Relaxed structures from a DFT study of interstitial F near the interface of amorphous HfO2 on amorphous InGa3Zn2O8

They can include metastable forms and reference structures, such as a clean host or a free molecule. Learned potentials proposed many of the starting structures, and made any amorphous part.

A periodic cell (FGa30Hf40In10O160Zn20, charge +1), relaxed in r2SCAN:
261
Lattice="11 0 0 0 11 0 0 0 25.96" pbc="T T T"
O 6.342 8.351 0.008
Ga 0.901 4.819 0.202
O 0.644 1.307 0.364
Ga 1.835 9.329 0.556
O 4.542 5.721 0.743
O 4.304 10.979 0.659
O 0.565 8.021 0.82
O 3.482 8.445 0.909
Zn 4.775 1.883 0.987
O 10.297 5.814 0.954
In 9.734 2.438 1.082
O 7.699 9.942 1.333
Zn 7.284 0.841 1.72
O 1.859 5.492 1.69
O 7.202 5.859 1.703
Zn 7.1 7.954 1.792
In 9.804 9.804 1.826
O 1.055 10.351 1.933
Ga 1.41 1.292 2.114
O 6.226 2.62 2.149
Zn 5.719 4.574 2.082
Ga 4.516 9.773 2.096
O 3.167 2.023 2.179
Ga 0.534 6.758 2.276
O 9.037 7.775 2.339
O 0.592 3.032 2.368
O 9.339 0.852 2.457
Ga 8.91 5.603 2.539
In 3.488 6.764 2.467
O 8.895 3.716 2.558
Zn 2.659 3.834 2.715
O 5.247 8.082 2.863
O 5.785 0.066 2.98
O 1.727 7.857 3.156
O 4.255 4.91 3.396
O 3.363 10.17 3.486
Zn 7.55 2.869 3.644
O 10.601 5.795 3.564
Zn 4.064 1.019 3.712
Ga 1.52 9.669 3.725
Ga 0.175 4.063 3.878
O 1.172 0.768 4.047
O 10.295 9.647 3.982
O 8.177 6.053 4.295
In 10.079 0.806 4.49
In 9.05 7.961 4.498
Ga 6.749 10.672 4.481
O 1.906 4.257 4.57
Ga 5.442 7.911 4.723
O 7.098 8.908 4.705
O 8.01 1.017 4.919
O 3.463 6.917 4.886
O 10.236 2.975 5.026
O 6.611 3.563 5.134
Ga 3.458 5.071 5.18
O 3.688 1.995 5.269
Ga 7.202 5.212 5.56
O 1.604 9.348 5.582
O 5.884 6.461 5.722
O 5.862 0.281 5.973
In 1.88 1.306 5.993
Ga 2.736 8.052 6.117
Zn 5.033 2.954 6.198
O 4.552 8.729 6.342
O 10.787 0.367 6.537
O 9.704 7.943 6.473
Ga 7.446 1.186 6.75
Zn 10.994 9.358 6.66
Ga 10.406 3.435 6.795
O 4.058 4.577 6.869
Ga 4.698 10.434 7.086
O 1.023 2.693 7.304
O 7.894 5.238 7.295
O 10.485 5.186 7.278
O 2.988 0.067 7.377
Zn 5.591 7.231 7.42
O 6.283 2.365 7.594
O 9.053 2.359 7.575
Ga 9.076 6.658 7.633
O 1.973 7.493 7.693
O 8.276 10.819 7.771
Ga 9.914 0.653 8.207
O 7.344 7.704 8.228
Zn 0.876 5.919 8.256
O 5.716 10.487 8.612
In 7.659 3.663 8.703
O 0.323 9.908 8.653
Ga 4.164 4.708 8.843
Ga 7.388 9.488 8.818
O 4.493 6.706 8.917
Ga 2.146 10.397 8.882
Zn 1.743 2.68 9.002
O 3.756 2.871 9.097
Zn 5.441 1.573 9.174
O 10.138 6.939 9.232
Ga 2.778 7.444 9.428
O 3.408 9.228 9.547
O 5.987 4.687 9.588
O 2.291 5.531 9.566
O 1.938 0.815 9.992
O 9.908 1.101 10.047
Ga 10.646 8.744 9.989
O 7.122 2.107 10.109
O 8.885 9.45 10.087
In 6.319 6.707 10.165
O 8.768 4.236 10.499
O 6.358 8.902 10.463
O 1.269 7.923 10.575
Ga 4.804 9.951 10.627
O 1.169 3.209 10.745
Ga 9.503 5.933 10.744
O 4.791 0.772 10.777
Ga 8.29 0.996 10.987
Zn 0.482 0.47 11.156
In 3.302 2.14 11.192
O 8.135 7.008 11.181
O 3.648 4.217 11.431
Ga 1.869 4.9 11.428
Zn 7.183 3.513 11.64
Ga 7.895 8.935 11.641
O 10.902 5.298 11.73
O 10.983 9.652 11.847
O 5.197 6.698 11.921
In 10.305 3.137 11.967
O 7.593 10.79 12.171
O 4.421 9.463 12.367
O 8.415 2.161 12.49
Ga 4.809 5.058 12.535
Ga 1.067 8.11 12.487
O 2.075 6.454 12.748
O 0.138 1.346 12.858
O 2.922 1.196 13.002
O 6.011 3.796 13.079
Zn 5.632 8.161 13.139
O 1.59 3.944 13.199
O 10.58 7.422 13.437
O 7.511 8.437 13.352
Zn 10.347 10.482 13.468
Zn 3.355 10.376 13.591
F 8.482 5.542 13.711
Hf 0.24 5.506 13.891
O 10.223 3.751 14.042
O 2.08 8.722 14.023
Hf 7.368 0.879 14.08
Hf 1.648 2.234 14.1
O 4.185 5.294 14.277
Zn 8.85 7.468 14.363
Hf 3.136 6.984 14.612
O 8.86 10.768 14.687
O 5.655 1.845 14.911
O 4.907 7.939 14.918
O 0.32 10.626 15.13
Hf 5.168 3.784 15.2
O 6.204 10.462 15.247
O 8.422 2.188 15.326
O 1.672 5.734 15.304
Hf 8.728 4.272 15.429
O 3.135 2.905 15.485
O 3.109 10.761 15.466
O 6.826 4.954 15.662
O 10.13 5.808 15.681
O 0.684 1.972 15.884
Hf 9.93 0.906 16.078
O 8.044 7.827 16.093
Hf 1.542 9.46 16.143
Hf 4.776 0.544 16.306
Hf 6.22 8.697 16.35
O 2.675 7.665 16.559
O 10.984 8.095 16.747
Hf 0.725 6.213 17.042
Hf 1.993 2.913 17.227
O 5.2 3.888 17.207
O 0.275 4.044 17.153
O 8.537 4.329 17.463
O 4.798 9.73 17.506
O 9.956 10.412 17.505
O 5.481 7.149 17.566
O 6.115 1.125 17.723
Hf 6.794 5.524 17.785
Hf 9.115 8.453 17.752
O 3.58 1.669 17.875
O 9.597 1.863 17.87
O 2.151 10.011 17.927
O 2.276 4.851 18.027
O 7.386 9.544 17.989
Hf 3.671 8.079 18.374
O 1.122 1.659 18.644
O 8.202 6.789 18.657
Hf 10.063 3.651 18.791
Hf 5.32 2.728 18.876
O 10.77 5.761 18.851
O 1.693 7.507 19.012
Hf 10.213 0.448 19.226
Hf 6.605 10.954 19.344
Hf 2.737 0.401 19.364
O 6.122 4.667 19.46
O 3.857 6.383 19.637
O 10.124 8.369 19.554
O 7.026 2.046 19.868
Hf 1.808 5.615 19.932
O 4.721 0.885 20.032
O 3.49 9.377 20.028
O 8.813 4.493 20.119
O 0.836 10.694 20.213
O 8.51 10.773 20.151
O 0.763 3.885 20.255
O 4.182 3.382 20.441
Hf 9.449 6.436 20.386
O 9.896 2.091 20.458
Hf 0.911 8.701 20.54
O 6.252 9.74 21.003
O 2.402 1.551 21.149
Hf 4.776 5.258 21.164
Hf 7.712 3.24 21.319
O 0.409 6.723 21.28
O 8.111 7.639 21.334
Hf 0.608 2.311 21.506
O 2.701 5.563 21.743
Hf 8.203 9.581 21.847
Hf 4.445 9.005 21.857
Hf 4.244 1.966 22.026
O 6.655 4.849 21.997
O 5.342 7.133 21.989
O 10.336 9.405 21.977
O 2.336 8.393 22.089
O 9.133 5.569 22.382
O 6.263 2.119 22.512
O 4.252 10.918 22.524
O 4.266 3.941 22.904
Hf 7.277 6.615 22.925
O 8.735 2.769 22.994
O 0.504 3.471 23.116
Hf 1.677 6.735 23.076
O 0.465 0.918 23.219
O 7.286 8.648 23.519
O 8.737 10.727 23.515
Hf 10.739 10.134 23.776
Hf 9.67 4.374 23.902
O 3.2 1.679 24.027
O 0.394 8.175 23.987
O 4.319 8.88 24.015
Hf 7.122 2.165 24.411
O 3.147 6.334 24.404
O 0.356 5.762 24.514
O 5.839 5.935 24.472
Hf 3.947 10.82 24.555
O 6.095 0.267 24.673
Hf 1.292 2.163 24.652
O 8.57 6.439 24.67
Hf 4.17 4.453 24.786
O 1.933 10.257 24.946
O 8.066 3.865 25.122
Hf 7.535 9.936 25.15
O 5.445 2.973 25.403
Hf 10.233 7.324 25.395
Hf 4.675 7.424 25.365
O 10.709 3.474 25.528
O 2.363 3.798 25.478
O 9.639 9.376 25.531
Zn 7.242 5.447 25.811
O 8.212 1.22 25.901

A periodic cell (FGa30Hf40In10O160Zn20, net moment 1 μB), relaxed in r2SCAN:
261
Lattice="11 0 0 0 11 0 0 0 25.96" pbc="T T T"
O 6.336 8.355 0.006
Ga 0.89 4.832 0.196
O 0.625 1.308 0.345
Ga 1.837 9.323 0.539
O 4.535 5.728 0.733
O 4.307 10.972 0.653
O 0.604 7.982 0.787
O 10.287 5.812 0.946
O 3.482 8.441 0.905
Zn 4.776 1.878 0.986
In 9.726 2.439 1.078
O 7.689 9.945 1.339
Zn 7.282 0.844 1.729
O 1.851 5.49 1.687
O 7.199 5.855 1.702
Zn 7.103 7.952 1.791
In 9.787 9.82 1.823
O 1.036 10.342 1.899
Ga 1.393 1.286 2.097
Zn 5.725 4.565 2.075
Ga 4.52 9.759 2.085
O 3.154 2.011 2.154
O 6.229 2.61 2.153
Ga 0.517 6.75 2.272
O 9.056 7.769 2.321
O 0.582 3.026 2.362
O 9.332 0.861 2.464
Ga 8.9 5.59 2.543
In 3.477 6.758 2.462
O 8.898 3.707 2.566
Zn 2.634 3.823 2.684
O 5.252 8.062 2.849
O 5.773 0.05 2.984
O 1.702 7.848 3.164
O 4.252 4.881 3.364
O 3.34 10.144 3.45
Zn 7.563 2.85 3.649
O 10.59 5.775 3.56
Zn 4.031 0.988 3.686
Ga 1.484 9.671 3.7
Ga 0.16 4.041 3.893
O 10.316 9.643 3.949
O 1.175 0.755 4.023
O 8.155 6.046 4.29
In 10.088 0.785 4.503
O 1.903 4.248 4.542
In 9.08 7.94 4.478
Ga 6.751 10.659 4.476
Ga 5.499 7.87 4.695
O 7.123 8.894 4.67
O 8.021 0.991 4.929
O 3.477 6.887 4.85
O 10.269 2.924 5.049
O 6.643 3.549 5.139
Ga 3.464 5.036 5.135
O 3.68 1.94 5.255
Ga 7.241 5.191 5.603
O 1.623 9.392 5.564
O 5.893 6.427 5.723
O 5.873 0.27 5.97
In 1.883 1.227 6.002
Ga 2.768 8.081 6.033
Zn 5.085 2.851 6.137
O 4.581 8.72 6.282
O 9.712 7.934 6.429
O 10.802 0.317 6.542
Zn 0.034 9.304 6.713
Ga 7.484 1.135 6.774
Ga 10.476 3.381 6.832
O 4.079 4.476 6.785
O 10.491 5.163 7.121
Ga 4.722 10.398 7.08
O 1.081 2.611 7.342
O 7.913 5.208 7.342
O 3.033 0.061 7.424
Zn 5.596 7.253 7.399
O 6.296 2.312 7.599
O 9.092 2.318 7.609
O 2.013 7.576 7.623
Ga 9.081 6.665 7.654
O 8.32 10.756 7.758
Zn 0.796 6.089 8.049
Ga 9.946 0.596 8.235
O 7.345 7.67 8.207
O 5.773 10.401 8.575
Ga 4.171 4.65 8.668
O 0.372 9.907 8.7
In 7.703 3.599 8.752
Ga 7.42 9.432 8.823
O 4.479 6.662 8.86
Ga 2.192 10.396 8.941
O 10.268 7.05 9.035
Zn 1.788 2.495 9.083
Zn 5.487 1.437 9.155
O 3.764 2.876 9.242
O 2.271 5.464 9.284
O 5.952 4.619 9.442
Ga 2.789 7.421 9.363
O 3.46 9.192 9.521
O 7.183 1.896 10.043
Ga 10.662 8.625 9.969
O 2.034 0.795 10.106
O 9.909 0.953 10.083
In 6.311 6.582 10.106
O 8.858 9.402 10.123
O 0.543 3.229 10.405
O 6.346 8.768 10.48
O 1.385 7.87 10.588
O 8.566 4.095 10.707
Ga 4.805 9.803 10.692
O 4.884 0.615 10.767
Ga 1.421 4.792 10.8
Ga 8.295 0.778 10.992
O 8.146 6.928 11.077
Zn 0.516 0.371 11.157
In 3.631 2.148 11.363
Zn 6.979 3.252 11.646
Ga 9.178 5.595 11.611
O 2.842 4.123 11.715
O 0.023 5.566 11.665
Ga 7.878 8.795 11.662
O 5.157 6.457 11.85
O 10.984 9.542 11.823
In 10.211 2.96 12.073
O 5.208 3.318 12.254
O 7.645 10.614 12.274
Ga 4.32 4.948 12.383
O 4.433 9.264 12.412
O 8.309 1.984 12.508
Ga 1.098 8.078 12.504
O 2.895 1.015 12.935
O 0.024 1.164 12.857
O 2.064 6.49 12.975
Zn 5.627 7.872 13.132
O 9.309 4.706 13.316
O 7.533 8.121 13.345
Zn 10.233 10.367 13.442
O 10.559 7.448 13.473
O 0.765 3.5 13.611
Zn 3.417 10.245 13.63
Hf 0.321 5.487 13.82
F 6.95 3.805 13.966
Hf 7.372 0.869 14.118
O 2.069 8.741 14.124
O 4.218 5.272 14.218
Hf 1.612 1.76 14.264
Zn 9.016 7.632 14.556
Hf 3.112 6.976 14.71
O 8.819 10.721 14.797
O 5.659 1.864 14.94
O 4.917 7.9 14.936
O 0.356 10.712 15.009
Hf 5.166 3.815 15.221
O 6.115 10.473 15.215
O 8.588 2.243 15.259
O 3.08 2.87 15.444
Hf 8.498 4.325 15.391
O 1.668 5.66 15.358
O 2.983 10.929 15.421
O 10.033 5.728 15.524
O 6.76 5.265 15.778
Hf 9.928 0.904 16.13
O 0.692 1.869 16.062
O 8.036 7.914 16.144
Hf 1.431 9.468 16.182
Hf 4.703 0.594 16.313
Hf 6.18 8.743 16.355
O 2.636 7.744 16.591
O 10.902 8.043 16.692
Hf 0.592 6.092 17.017
O 0.112 4.026 17.091
Hf 1.94 3.02 17.238
O 5.162 3.9 17.174
O 8.43 4.326 17.434
O 4.747 9.789 17.461
O 10.112 10.399 17.528
O 5.456 7.248 17.632
O 6.059 1.174 17.723
Hf 9.102 8.524 17.807
O 3.517 1.739 17.887
O 9.486 1.825 17.907
Hf 6.781 5.635 17.855
O 2.119 10.095 17.91
O 2.22 4.928 18.014
O 7.385 9.647 17.987
Hf 3.626 8.139 18.406
O 1.065 1.781 18.743
Hf 10.003 3.661 18.744
O 8.191 6.858 18.681
Hf 5.277 2.782 18.881
O 10.717 5.806 18.855
O 1.66 7.594 19.062
Hf 10.194 0.484 19.275
Hf 6.586 0.028 19.362
Hf 2.697 0.471 19.374
O 6.03 4.724 19.457
O 10.096 8.417 19.592
O 3.833 6.487 19.682
O 6.995 2.104 19.868
Hf 1.785 5.681 19.901
O 4.699 0.94 20.034
O 3.475 9.463 20.032
O 8.748 4.531 20.07
O 0.828 10.736 20.232
O 8.49 10.816 20.176
O 0.695 3.975 20.27
Hf 9.447 6.442 20.413
O 9.849 2.136 20.487
O 4.141 3.419 20.451
Hf 0.884 8.744 20.584
O 6.24 9.772 20.997
O 2.39 1.591 21.178
Hf 4.736 5.308 21.158
Hf 7.715 3.275 21.331
O 0.377 6.762 21.301
O 8.108 7.655 21.352
Hf 0.599 2.387 21.476
O 2.659 5.569 21.735
Hf 4.427 9.031 21.851
Hf 8.183 9.599 21.862
Hf 4.233 2.004 22.035
O 6.629 4.874 21.983
O 5.338 7.165 22.012
O 10.314 9.449 21.991
O 2.334 8.41 22.096
O 9.108 5.54 22.365
O 6.257 2.144 22.514
O 4.245 10.943 22.523
O 4.25 3.967 22.912
Hf 7.254 6.625 22.924
O 8.717 2.784 23.016
O 0.488 3.497 23.118
Hf 1.666 6.743 23.074
O 0.446 0.942 23.213
O 7.282 8.662 23.529
O 8.719 10.747 23.531
Hf 10.725 10.166 23.79
Hf 9.653 4.391 23.919
O 3.192 1.698 24.035
O 0.369 8.194 23.975
O 4.312 8.9 24.013
Hf 7.118 2.173 24.416
O 3.141 6.347 24.398
O 0.345 5.777 24.509
O 5.836 5.941 24.473
Hf 1.276 2.178 24.638
Hf 3.94 10.838 24.552
O 6.086 0.279 24.671
O 8.573 6.43 24.655
Hf 4.159 4.464 24.797
O 1.928 10.263 24.935
O 8.061 3.866 25.15
Hf 7.522 9.952 25.164
O 5.437 2.982 25.409
Hf 10.226 7.34 25.394
Hf 4.671 7.436 25.356
O 10.701 3.482 25.527
O 2.35 3.812 25.476
O 9.636 9.387 25.545
Zn 7.234 5.459 25.809
O 8.207 1.218 25.899

A periodic cell (FGa30Hf40In10O160Zn20, net moment 1 μB), relaxed in r2SCAN:
261
Lattice="11 0 0 0 11 0 0 0 25.96" pbc="T T T"
O 6.337 8.356 0.005
Ga 0.9 4.826 0.201
O 0.651 1.313 0.362
Ga 1.835 9.333 0.558
O 4.538 5.727 0.743
O 4.295 10.984 0.658
O 0.59 8.003 0.801
O 10.294 5.814 0.949
O 3.482 8.452 0.914
Zn 4.778 1.885 0.99
In 9.736 2.446 1.083
O 7.704 9.952 1.332
Zn 7.292 0.853 1.716
O 1.854 5.495 1.691
O 7.199 5.866 1.705
Zn 7.097 7.966 1.802
In 9.792 9.819 1.833
O 1.042 10.35 1.929
Ga 1.408 1.293 2.116
O 6.228 2.626 2.139
Zn 5.72 4.579 2.088
Ga 4.512 9.78 2.098
O 3.165 2.024 2.177
Ga 0.524 6.764 2.274
O 9.062 7.778 2.337
O 0.591 3.034 2.365
O 9.345 0.868 2.463
Ga 8.905 5.61 2.54
In 3.479 6.769 2.474
O 8.898 3.724 2.557
Zn 2.655 3.835 2.712
O 5.24 8.087 2.867
O 5.773 0.069 2.975
O 1.715 7.863 3.155
O 4.249 4.912 3.39
O 3.349 10.176 3.48
Zn 7.549 2.876 3.638
O 10.598 5.795 3.563
Zn 4.059 1.021 3.718
Ga 1.507 9.674 3.728
Ga 0.169 4.065 3.874
O 1.171 0.773 4.047
O 10.293 9.66 3.986
O 8.174 6.066 4.292
In 10.079 0.816 4.498
In 9.058 7.966 4.497
Ga 6.749 10.678 4.466
O 1.9 4.259 4.564
Ga 5.447 7.92 4.724
O 7.104 8.915 4.688
O 8.008 1.02 4.919
O 3.452 6.911 4.88
O 10.23 2.983 5.027
O 6.589 3.587 5.1
Ga 3.453 5.066 5.176
O 3.682 2.01 5.263
Ga 7.198 5.218 5.555
O 1.597 9.342 5.581
O 5.888 6.475 5.724
O 5.85 0.282 5.952
In 1.882 1.318 5.998
Ga 2.731 8.046 6.115
Zn 5.038 2.957 6.196
O 4.546 8.728 6.328
O 10.799 0.374 6.539
O 9.704 7.947 6.471
Zn 10.995 9.361 6.673
Ga 7.437 1.167 6.752
Ga 10.404 3.446 6.797
O 4.062 4.586 6.86
Ga 4.698 10.43 7.077
O 1.025 2.711 7.298
O 7.896 5.235 7.286
O 10.484 5.199 7.271
O 2.986 0.063 7.37
Zn 5.59 7.236 7.426
O 6.297 2.366 7.572
O 9.064 2.362 7.578
Ga 9.067 6.666 7.635
O 1.97 7.495 7.693
O 8.291 10.812 7.763
Ga 9.916 0.662 8.209
O 7.348 7.703 8.225
Zn 0.862 5.931 8.271
O 5.738 10.473 8.574
In 7.653 3.658 8.698
O 0.322 9.91 8.656
Ga 4.162 4.708 8.837
Ga 7.382 9.487 8.823
O 4.486 6.707 8.915
Ga 2.148 10.404 8.883
Zn 1.731 2.704 9.005
O 3.735 2.886 9.079
Zn 5.445 1.549 9.159
O 10.138 6.947 9.228
Ga 2.773 7.45 9.431
O 3.407 9.231 9.541
O 5.984 4.689 9.576
O 2.279 5.542 9.576
O 1.925 0.828 9.981
O 9.908 1.1 10.049
Ga 10.637 8.755 9.999
O 7.127 2.114 10.101
O 8.874 9.456 10.101
In 6.31 6.706 10.176
O 8.769 4.243 10.493
O 6.341 8.903 10.463
O 1.263 7.93 10.579
O 1.137 3.221 10.744
Ga 9.495 5.941 10.742
Ga 4.781 9.939 10.675
O 4.779 0.753 10.763
Ga 8.284 1.003 10.983
Zn 0.482 0.486 11.162
In 3.319 2.131 11.167
O 8.128 7.012 11.171
O 3.637 4.205 11.432
Ga 1.861 4.899 11.43
Zn 7.172 3.504 11.627
O 10.891 5.318 11.742
Ga 7.867 8.938 11.655
O 5.199 6.673 11.927
O 10.994 9.661 11.851
In 10.29 3.149 11.964
O 7.565 10.809 12.162
O 4.368 9.407 12.377
O 8.416 2.168 12.492
Ga 4.804 5.04 12.533
Ga 1.072 8.115 12.494
O 2.077 6.461 12.75
O 0.127 1.351 12.866
O 2.905 1.207 12.982
O 6.012 3.783 13.082
O 1.585 3.965 13.2
Zn 5.624 8.144 13.161
O 7.5 8.456 13.36
O 10.588 7.438 13.459
Zn 10.351 10.469 13.474
Zn 3.356 10.39 13.582
F 8.505 5.554 13.72
Hf 0.23 5.516 13.899
O 2.075 8.716 14.048
Hf 7.372 0.876 14.065
Hf 1.637 2.245 14.076
O 10.227 3.75 14.05
O 4.179 5.278 14.278
Zn 8.836 7.505 14.339
Hf 3.137 6.975 14.607
O 8.863 10.776 14.68
O 5.664 1.833 14.911
O 4.902 7.915 14.948
O 0.311 10.61 15.143
Hf 5.171 3.772 15.196
O 8.424 2.192 15.327
O 1.669 5.742 15.308
O 6.216 10.449 15.252
Hf 8.726 4.275 15.422
O 3.15 2.886 15.466
O 3.115 10.776 15.466
O 6.826 4.948 15.671
O 10.147 5.788 15.709
O 0.691 1.979 15.872
Hf 9.935 0.911 16.068
O 8.053 7.819 16.102
Hf 1.562 9.468 16.125
Hf 4.798 0.523 16.302
Hf 6.223 8.68 16.347
O 2.665 7.644 16.573
O 10.979 8.122 16.753
Hf 0.722 6.26 17.036
Hf 2.019 2.832 17.195
O 5.191 3.875 17.206
O 0.384 4.073 17.213
O 8.575 4.331 17.46
O 4.799 9.71 17.497
O 9.922 10.427 17.506
O 5.494 7.135 17.583
O 6.131 1.116 17.727
Hf 6.807 5.517 17.788
Hf 9.109 8.461 17.754
O 3.603 1.642 17.875
O 9.642 1.89 17.86
O 2.163 9.995 17.93
O 2.241 4.811 18.013
O 7.378 9.533 18.005
Hf 3.674 8.065 18.376
O 1.145 1.615 18.632
O 8.205 6.786 18.664
Hf 10.08 3.665 18.814
Hf 5.332 2.72 18.874
O 10.775 5.774 18.862
O 1.689 7.511 19.021
Hf 10.232 0.456 19.214
Hf 2.753 0.378 19.366
Hf 6.621 10.953 19.352
O 6.143 4.651 19.459
O 3.831 6.341 19.607
O 10.12 8.377 19.559
O 7.039 2.046 19.869
Hf 1.792 5.626 19.95
O 4.734 0.883 20.037
O 3.513 9.369 20.029
O 8.826 4.495 20.131
O 0.842 10.691 20.222
O 8.526 10.78 20.155
O 0.776 3.878 20.257
O 9.915 2.092 20.449
O 4.189 3.379 20.438
Hf 9.444 6.446 20.387
Hf 0.902 8.703 20.547
O 6.262 9.75 21.015
O 2.41 1.547 21.146
Hf 4.762 5.263 21.151
Hf 7.696 3.257 21.317
O 0.405 6.723 21.29
O 8.108 7.649 21.337
Hf 0.616 2.304 21.511
O 2.69 5.563 21.751
Hf 4.452 9.009 21.861
Hf 8.21 9.589 21.853
Hf 4.247 1.969 22.025
O 6.644 4.862 21.994
O 5.337 7.138 21.976
O 10.341 9.406 21.985
O 2.337 8.398 22.088
O 9.124 5.58 22.387
O 6.264 2.124 22.513
O 4.255 10.923 22.528
O 4.262 3.945 22.901
Hf 7.271 6.625 22.926
O 8.734 2.779 22.983
O 0.504 3.473 23.114
Hf 1.68 6.743 23.084
O 0.469 0.921 23.221
O 7.284 8.656 23.52
O 8.743 10.731 23.522
Hf 10.743 10.137 23.784
Hf 9.668 4.381 23.897
O 3.199 1.682 24.028
O 0.393 8.179 23.987
O 4.314 8.883 24.018
Hf 7.127 2.172 24.413
O 3.147 6.34 24.406
O 0.352 5.766 24.509
O 5.835 5.941 24.471
Hf 3.947 10.824 24.557
O 6.097 0.272 24.68
Hf 1.293 2.172 24.654
O 8.565 6.454 24.671
Hf 4.174 4.46 24.782
O 1.931 10.258 24.945
O 8.061 3.881 25.109
Hf 7.535 9.94 25.16
O 5.444 2.978 25.399
Hf 10.232 7.329 25.398
Hf 4.676 7.43 25.376
O 10.708 3.479 25.525
O 2.363 3.807 25.475
O 9.646 9.38 25.536
Zn 7.241 5.461 25.813
O 8.227 1.237 25.89
